Relaxed structures from a DFT study of La on Hf's site in a stack of amorphous HfO2 between W(110) electrodes with 6.2 more O per nm²

They can include metastable forms and reference structures, such as a clean host or a free molecule. Learned potentials proposed many of the starting structures, and made any amorphous part.

A periodic cell (Hf52O118W80), relaxed in r2SCAN:
250
Lattice="10.3903 0 0 -0.9665 10.9352 0 -1.0394 0.0606 28.8357" pbc="T T T"
W 7.996 2.474 0.029
W 5.28 3.289 0.001
W 7.797 5.288 0.025
W 5.275 5.931 0.002
W 7.242 10.72 0.024
W 0.22 1.939 0.051
W 2.633 3.965 0.055
W -0.003 4.7 0.328
W 0.978 8.418 2.137
W 3.385 10.471 2.14
W 1.691 0.212 2.175
W 9.438 0.886 2.244
W 6.766 1.567 2.225
W 4.12 2.256 2.168
W 1.476 2.912 2.249
W 6.562 4.292 2.226
W 3.891 4.986 2.221
W 8.936 6.401 2.246
W 6.304 7.04 2.184
W 3.653 7.749 2.172
W 8.706 9.087 2.18
W 6.06 9.77 2.155
W 9.184 3.607 2.298
W 1.237 5.706 2.268
W 5.561 0.546 4.418
W 2.892 1.227 4.445
W 5.323 3.28 4.449
W 2.671 3.968 4.444
W 5.104 6.024 4.436
W 2.441 6.711 4.447
W 4.839 8.752 4.434
W 2.174 9.445 4.416
W 0.241 1.903 4.491
W 7.983 2.597 4.498
W 0.016 4.643 4.502
W 7.735 5.335 4.486
W -0.237 7.387 4.454
W 7.505 8.076 4.461
W -0.477 10.111 4.462
W 7.253 10.795 4.463
W 4.104 2.25 6.629
W 3.669 7.722 6.636
W 0.997 8.395 6.641
W 1.693 0.198 6.749
W 6.777 1.566 6.666
W 1.447 2.915 6.74
W 6.566 4.293 6.721
W 3.923 4.973 6.665
W 1.229 5.668 6.678
W 8.969 6.342 6.748
W 6.317 7.022 6.734
W 8.706 9.081 6.723
W 6.053 9.731 6.686
W 3.373 10.451 6.656
W 9.431 0.88 6.772
W 9.186 3.634 6.797
W 5.514 0.553 8.715
W 2.711 3.922 8.761
W 2.511 6.571 8.798
W -0.168 7.377 8.842
W 2.174 9.387 8.798
W 5.329 3.202 8.89
W 5.071 6.016 8.877
W -0.333 10.051 8.908
W 7.206 10.751 8.865
W 0.334 2.019 9.022
W 7.912 2.586 8.972
W 7.508 7.993 9.02
W 4.804 8.626 8.964
W 7.827 5.316 9.069
W 3.072 1.207 9.18
W 0.169 4.675 9.19
O 5.408 10.297 10.155
O 3.682 2.99 10.294
O 2.001 5.134 10.294
O 0.59 0.51 10.369
O 8.331 1.197 10.436
O 7.82 9.499 10.391
O 3.277 8.889 10.54
O 7.985 3.91 10.558
O 5.505 4.706 10.558
O 7.698 6.715 10.642
O 0.154 3.194 10.723
O -0.062 6.564 10.753
O 3.055 0.601 11.149
Hf 1.591 7.801 11.395
Hf 6.477 3.002 11.657
Hf 3.751 5.003 11.716
O -0.146 8.859 11.762
Hf 3.743 10.558 11.79
Hf 6.878 10.645 11.905
O 6.138 1.057 12.01
Hf 8.902 7.371 12.145
Hf 0.428 10.766 12.143
O 5.291 9.333 12.546
O 9.728 0.313 12.577
Hf -0.288 2.543 12.58
O 2.465 6.47 12.588
O 2.181 9.387 12.757
O 8.056 2.624 12.905
O 1.525 1.696 13.032
O 5.01 3.559 13.014
O 7.76 8.951 12.958
O 2.589 4.014 13.076
O 4.999 6.151 13.143
O -0.107 6.659 13.489
O 7.655 6.539 13.654
O 4.1 0.529 13.762
O -0.261 4.189 13.753
Hf 5.992 7.906 13.757
Hf 1.482 5.399 14.114
Hf 3.134 2.305 14.16
O 0.162 10.036 14.202
O 7.594 0.238 14.278
O -0.555 1.574 14.605
Hf 8.578 10.286 14.568
Hf 5.264 4.877 14.725
Hf 2.121 9.924 14.766
Hf 7.911 2.281 14.932
O 7.151 4.189 14.891
Hf 8.963 5.638 14.913
O 4.384 8.787 14.989
O 6.992 8.932 15.307
O 3.318 5.607 15.437
O 1.795 3.365 15.459
O 2.267 0.889 15.691
O 4.416 3.156 15.657
O 5.677 6.701 15.821
O 2.019 8.095 15.798
O 0.459 5.723 15.87
O -1.226 7.7 15.925
Hf 5.451 10.346 15.878
O 6.532 1.477 16.195
Hf 0.484 1.964 16.332
O 9.121 3.102 16.388
O 3.406 10.536 16.449
O 8.713 10.968 16.504
Hf 3.762 7.413 16.594
O 8.118 5.634 16.845
Hf 7.336 7.583 16.928
Hf 0.481 7.471 17.128
Hf 2.744 4.319 17.152
O 0.543 9.613 17.346
Hf 5.359 2.517 17.504
O 6.159 9.373 17.497
Hf 2.862 0.169 17.639
O 4.801 4.553 17.737
O 2.408 6.289 17.686
O 0.78 3.496 17.779
O 3.372 2.182 18.016
Hf 9.142 4.314 18.051
O 7.221 3.346 18.191
O 0.979 1.057 18.292
Hf -1.191 10.285 18.429
O -0.162 5.938 18.461
O 8.653 8.281 18.451
O 4.003 8.441 18.491
O 5.764 0.694 18.63
O 6.484 6.871 18.758
O 8.397 0.174 19.078
O 1.182 7.902 19.111
O 2.484 4.354 19.26
Hf 6.061 4.942 19.364
Hf 5.744 9.853 19.447
O 2.247 10.739 19.556
Hf 7.648 1.993 19.726
Hf 1.425 2.66 19.691
O -0.853 2.762 19.716
O 5.554 2.868 19.802
O 8.064 5.204 19.799
Hf 1.293 5.886 19.879
Hf 2.703 8.623 20.05
Hf 8.148 7.224 20.158
O -0.713 9.883 20.343
Hf 4.626 1.155 20.4
O 6.69 8.638 20.833
O 4.17 9.913 20.847
O 3.058 2.308 20.938
O 6.799 0.68 20.971
O 2.812 6.709 20.976
O -0.365 6.843 21.001
O 0.789 4.175 21.093
O 5.705 5.274 21.257
O 0.816 1.47 21.52
O 7.703 3.001 21.622
O 1.769 9.221 21.821
Hf 0.074 10.277 22.033
Hf -0.635 3.046 22.09
O 7.738 6.91 22.391
O 4.805 1.145 22.479
Hf 6.963 4.901 22.822
O 4.115 8.111 22.802
Hf 6.855 1.391 22.93
Hf 2.423 2.298 22.914
Hf 3.333 6.173 22.949
Hf 6.115 8.169 22.887
Hf 3.442 10.053 22.866
O 9.118 4.806 22.994
Hf -0.553 6.751 22.984
O 8.903 1.306 23.115
O 2.606 0.242 23.231
O -0.891 8.913 23.191
O 5.701 10.169 23.312
O 3.032 4.208 23.428
O 1.428 6.717 23.47
O 5.427 6.16 23.587
O 6.277 3.226 23.702
O 0.58 2.638 23.768
O 3.651 10.205 24.894
O 0.802 0.14 25.016
Hf -0.769 1.415 24.987
O 3.01 2.086 24.962
O 6.227 8.196 24.97
O 6.838 1.189 25.09
O -0.805 7.017 25.065
O 7.282 5.286 25.151
O 3.364 6.344 25.174
O 1.126 8.982 25.178
O 7.847 10.439 25.204
Hf -0.946 9.16 25.3
Hf 2.807 0.059 25.381
O 8.742 3.147 25.454
O 0.981 4.937 25.53
Hf 2.844 4.036 25.62
Hf 5.813 10.139 25.611
Hf 1.463 7.01 25.677
Hf 6.563 3.151 25.756
O 4.857 4.326 25.761
Hf 5.512 6.321 25.762
Hf -1.125 5.05 26.192
O 0.15 6.573 27.28
O 2.926 0.106 27.387
O 0.086 0.916 27.439
O 5.372 2.25 27.449
O 2.588 2.954 27.442
O 7.392 4.056 27.397
O 4.862 7.557 27.362
O 2.22 8.168 27.431
O -0.541 9.046 27.379
O 4.69 10.341 27.411
O 7.117 9.582 27.455
O -0.187 3.712 27.631
W -1.147 7.411 28.742
W 6.594 7.944 28.724
W 3.84 8.734 28.711
W 1.202 9.44 28.736
W -1.55 10.236 28.735
W 4.558 0.558 28.752
W 1.833 1.231 28.753
W 1.571 6.649 28.805
